Relaxed structures from a DFT study of these cases:
- interstitial H in Nb (Im-3m)
- a neutral Nb vacancy in Nb (Im-3m)
- H trapped at a vacancy in Nb (Im-3m)
- H migration by the interstitial mechanism in Nb (Im-3m)

They can include metastable forms, forms that only their symmetry keeps from distorting, and reference structures, such as a clean host or a free molecule. Many lattices were held, and may come from another functional. Learned potentials proposed many of the starting structures, and made any amorphous part.

A supercell (1 H and 108 Nb atoms), relaxed in r2SCAN:
109
Lattice="9.9616 -9.9616 0 0 9.9616 -9.9616 9.9616 0 9.9616" pbc="T T T"
Nb 6.634 3.318 -9.953
Nb 8.238 1.659 -8.255
Nb 4.979 4.981 -8.3
Nb 1.658 8.297 -8.306
Nb 9.96 -0.01 -6.62
Nb 3.317 3.324 -6.638
Nb 6.623 3.324 -6.621
Nb 9.96 3.334 -6.622
Nb 3.317 6.644 -6.647
Nb 3.334 9.961 -6.626
Nb 8.303 -1.664 -4.979
Nb 11.614 -1.661 -4.983
Nb 4.973 1.66 -4.964
Nb 8.297 1.661 -4.969
Nb 11.623 1.662 -4.971
Nb 1.658 4.982 -4.987
Nb 4.979 4.978 -4.979
Nb 8.305 4.981 -4.979
Nb 4.978 8.303 -4.981
Nb 9.96 -3.315 -3.332
Nb 3.321 0.004 -3.319
Nb 6.64 -0.001 -3.312
Nb 9.96 0.002 -3.317
Nb 13.281 0.002 -3.316
Nb 16.598 0.001 -3.321
Nb 3.323 3.316 -3.319
Nb 6.643 3.317 -3.31
Nb 9.963 3.319 -3.316
Nb 13.282 3.319 -3.313
Nb 3.318 6.641 -3.322
Nb 6.64 6.639 -3.321
Nb 8.297 -4.968 -1.675
Nb 11.627 -4.962 -1.677
Nb 4.979 -1.66 -1.654
Nb 8.299 -1.658 -1.66
Nb 11.621 -1.655 -1.662
Nb 14.942 -1.659 -1.657
Nb 1.674 1.661 -1.677
Nb 8.303 1.66 -1.656
Nb 11.626 1.662 -1.658
Nb 14.944 1.66 -1.651
Nb 4.982 4.977 -1.654
Nb 8.301 4.973 -1.66
Nb 11.624 4.977 -1.66
Nb 8.296 8.282 -1.676
Nb 4.983 1.658 -1.649
Nb 9.964 -6.575 -0.038
Nb 3.321 -3.32 -0.001
Nb 6.638 -3.323 0
Nb 9.962 -3.304 -0.009
Nb 13.285 -3.318 -0.001
Nb 3.329 0 0.008
Nb 6.642 -0.002 0.004
Nb 9.963 0.004 0
Nb 13.281 0.001 0.002
Nb 16.594 -0.001 0.007
Nb 3.333 3.322 0.007
Nb 6.647 3.319 0.006
Nb 9.963 3.319 -0.001
Nb 13.283 3.321 0.006
Nb 6.64 6.638 0
Nb 9.961 6.628 -0.009
Nb 9.961 9.897 -0.041
H 9.959 -8.302 0.823
Nb 11.682 -8.296 1.699
Nb 8.302 -4.974 1.655
Nb 11.623 -4.97 1.657
Nb 14.945 -4.979 1.662
Nb 4.979 -1.662 1.659
Nb 8.3 -1.659 1.656
Nb 11.622 -1.655 1.657
Nb 14.94 -1.661 1.66
Nb 18.262 -1.667 1.656
Nb 4.995 1.661 1.671
Nb 8.305 1.66 1.662
Nb 11.62 1.662 1.662
Nb 14.929 1.66 1.673
Nb 8.304 4.979 1.659
Nb 11.622 4.982 1.658
Nb 13.3 -6.635 3.339
Nb 6.642 -3.323 3.315
Nb 9.96 -3.32 3.312
Nb 13.279 -3.319 3.315
Nb 16.605 -3.32 3.317
Nb 6.644 -0.001 3.321
Nb 9.961 0 3.317
Nb 13.275 0.001 3.323
Nb 16.583 -0.004 3.339
Nb 6.646 3.321 3.324
Nb 9.963 3.322 3.319
Nb 9.962 6.643 3.313
Nb 14.947 -8.302 4.993
Nb 11.618 -4.977 4.981
Nb 14.942 -4.984 4.983
Nb 18.263 -4.983 4.977
Nb 8.3 -1.661 4.973
Nb 11.619 -1.66 4.973
Nb 14.939 -1.659 4.983
Nb 8.302 1.66 4.979
Nb 11.62 1.661 4.977
Nb 16.6 -6.649 6.644
Nb 9.961 -3.327 6.628
Nb 13.279 -3.321 6.641
Nb 16.601 -3.323 6.641
Nb 9.96 -0.005 6.632
Nb 9.962 3.324 6.631
Nb 18.256 -8.304 8.285
Nb 14.943 -4.985 8.308
Nb 11.625 -1.677 8.285

A supercell (1 H and 107 Nb atoms), relaxed in r2SCAN:
108
Lattice="9.9616 -9.9616 0 0 9.9616 -9.9616 9.9616 0 9.9616" pbc="T T T"
Nb 8.355 1.598 -8.371
Nb 1.606 8.353 -8.351
Nb 4.985 4.981 -8.304
Nb 9.96 -3.307 -6.654
Nb 6.66 0.001 -6.663
Nb 9.956 3.299 -6.661
Nb 9.963 -0.003 -6.589
Nb 3.321 3.32 -6.636
Nb 6.64 3.314 -6.641
Nb 3.316 6.637 -6.636
Nb 8.29 -1.671 -5.005
Nb 11.633 -1.676 -5.004
Nb 4.982 1.655 -4.977
Nb 8.297 1.664 -5.004
Nb 11.632 1.671 -5.01
Nb 1.651 4.976 -4.975
Nb 4.981 4.977 -4.976
Nb 8.3 4.981 -4.98
Nb 4.985 8.305 -4.98
Nb 9.959 -3.32 -3.32
Nb 3.307 0.003 -3.297
Nb 6.656 0.003 -3.321
Nb 9.975 -0.003 -3.32
Nb 13.284 0.001 -3.326
Nb 3.318 3.316 -3.315
Nb 6.648 3.317 -3.316
Nb 9.96 3.319 -3.317
Nb 3.321 6.637 -3.32
Nb 6.64 6.641 -3.314
Nb 9.956 6.663 -3.298
Nb 8.286 -4.999 -1.673
Nb 11.629 -5.011 -1.675
Nb 4.982 -1.666 -1.666
Nb 8.315 -1.663 -1.664
Nb 11.633 -1.664 -1.662
Nb 14.966 -1.667 -1.675
Nb 4.987 1.666 -1.664
Nb 8.322 1.661 -1.66
Nb 11.633 1.665 -1.663
Nb 14.96 1.678 -1.677
Nb 4.982 4.979 -1.655
Nb 8.297 5.006 -1.663
Nb 11.632 5.012 -1.669
Nb 1.595 1.603 -1.601
Nb 8.355 8.372 -1.596
Nb 9.959 -6.592 -0.003
Nb 3.31 -3.3 0.007
Nb 6.652 -3.319 -0.001
Nb 9.967 -3.322 -0.003
Nb 13.283 -3.323 -0.001
Nb 16.622 -3.298 -0.001
H 1.454 -0.008 0.002
Nb 3.408 0 0.002
Nb 6.683 0 0.001
Nb 9.985 0 0.002
Nb 13.286 0.005 -0.003
Nb 16.551 0.004 -0.003
Nb 3.307 3.298 -0.002
Nb 6.656 3.322 -0.002
Nb 9.975 3.322 0.005
Nb 13.284 3.327 0
Nb 9.963 6.591 0.004
Nb 11.562 -8.366 1.605
Nb 14.937 -4.982 1.65
Nb 18.322 -1.601 1.602
Nb 8.289 -5.006 1.667
Nb 11.623 -5.007 1.665
Nb 4.987 -1.669 1.669
Nb 8.316 -1.663 1.665
Nb 11.628 -1.66 1.662
Nb 14.962 -1.663 1.664
Nb 4.982 1.668 1.668
Nb 8.315 1.665 1.665
Nb 11.632 1.663 1.666
Nb 14.966 1.675 1.668
Nb 8.29 5.007 1.672
Nb 11.633 5.006 1.677
Nb 13.266 -6.637 3.313
Nb 16.596 -6.637 3.314
Nb 6.645 -3.321 3.322
Nb 9.96 -3.319 3.32
Nb 13.271 -3.315 3.316
Nb 16.588 -3.312 3.313
Nb 3.31 -0.006 3.302
Nb 6.652 0.001 3.321
Nb 9.967 0.005 3.324
Nb 13.283 0.001 3.325
Nb 9.959 3.321 3.322
Nb 14.934 -8.302 4.971
Nb 11.605 -4.978 4.98
Nb 14.925 -4.971 4.972
Nb 18.252 -4.975 4.976
Nb 8.289 -1.666 5.007
Nb 11.623 -1.664 5.009
Nb 14.937 -1.649 4.983
Nb 8.285 1.674 5.001
Nb 11.629 1.676 5.012
Nb 13.275 -6.633 6.634
Nb 16.588 -6.634 6.635
Nb 13.266 -3.311 6.638
Nb 16.596 -3.313 6.638
Nb 9.958 0.005 6.594
Nb 16.617 -9.952 6.656
Nb 19.911 -6.655 6.656
Nb 14.934 -4.969 8.302
Nb 18.307 -8.351 8.353
Nb 11.562 -1.601 8.368
Nb 16.617 -6.655 9.953
